Relaxed crystal structures

Cu2MoSe4 (I-42m), relaxed in r2SCAN+rVV10:
{"group": "I-42m", "cell": {"a": 5.501, "c": 10.731}, "sites": [["Mo", "2a", 0, 0, 0], ["Cu", "4c", 0, 0.5, 0], ["Se", "8i", 0.2442, 0.2442, 0.1309]]}

Cu2WTe4 (P-42m), relaxed in r2SCAN+rVV10:
{"group": "P-42m", "cell": {"a": 5.734, "c": 6.03}, "sites": [["W", "1a", 0, 0, 0], ["Cu", "2e", 0.5, 0, 0], ["Te", "4n", 0.2499, 0.2499, 0.2611]]}

CuGaGeTe4 (I-4), relaxed in r2SCAN+rVV10:
{"group": "I-4", "cell": {"a": 5.959, "c": 11.548}, "sites": [["Cu", "2a", 0, 0, 0], ["Ga", "2b", 0, 0, 0.5], ["Ge", "2c", 0, 0.5, 0.25], ["Te", "8g", 0.2593, 0.2304, 0.1306]]}

CuGaGeTe4 (I-4), relaxed in r2SCAN+rVV10:
{"group": "I-4", "cell": {"a": 5.894, "c": 11.659}, "sites": [["Cu", "2a", 0, 0, 0], ["Ge", "2b", 0, 0, 0.5], ["Ga", "2c", 0, 0.5, 0.25], ["Te", "8g", 0.2667, 0.2271, 0.132]]}

CuZnAsSe4 (I-4), relaxed in r2SCAN:
{"group": "I-4", "cell": {"a": 5.456, "c": 10.885}, "sites": [["Cu", "2a", 0, 0, 0], ["As", "2b", 0, 0, 0.5], ["Zn", "2c", 0, 0.5, 0.25], ["Se", "8g", 0.2736, 0.2341, 0.1308]]}

CuZnAsSe4 (I-4), relaxed in r2SCAN+rVV10:
{"group": "I-4", "cell": {"a": 5.422, "c": 10.77}, "sites": [["Cu", "2a", 0, 0, 0], ["As", "2b", 0, 0, 0.5], ["Zn", "2c", 0, 0.5, 0.25], ["Se", "8g", 0.2757, 0.231, 0.1323]]}

CuCdAsSe4 (I-4), relaxed in r2SCAN+rVV10:
{"group": "I-4", "cell": {"a": 5.493, "c": 11.261}, "sites": [["Cu", "2a", 0, 0, 0], ["As", "2b", 0, 0, 0.5], ["Cd", "2c", 0, 0.5, 0.25], ["Se", "8g", 0.2894, 0.2206, 0.1239]]}

CuMgAsSe4 (I-4), relaxed in r2SCAN+rVV10:
{"group": "I-4", "cell": {"a": 5.475, "c": 11.128}, "sites": [["Cu", "2a", 0, 0, 0], ["As", "2b", 0, 0, 0.5], ["Mg", "2c", 0, 0.5, 0.25], ["Se", "8g", 0.2836, 0.2269, 0.1263]]}

CuCdSbSe4 (I-4), relaxed in r2SCAN+rVV10:
{"group": "I-4", "cell": {"a": 5.611, "c": 11.501}, "sites": [["Cu", "2a", 0, 0, 0], ["Sb", "2b", 0, 0, 0.5], ["Cd", "2c", 0, 0.5, 0.25], ["Se", "8g", 0.2732, 0.2098, 0.128]]}
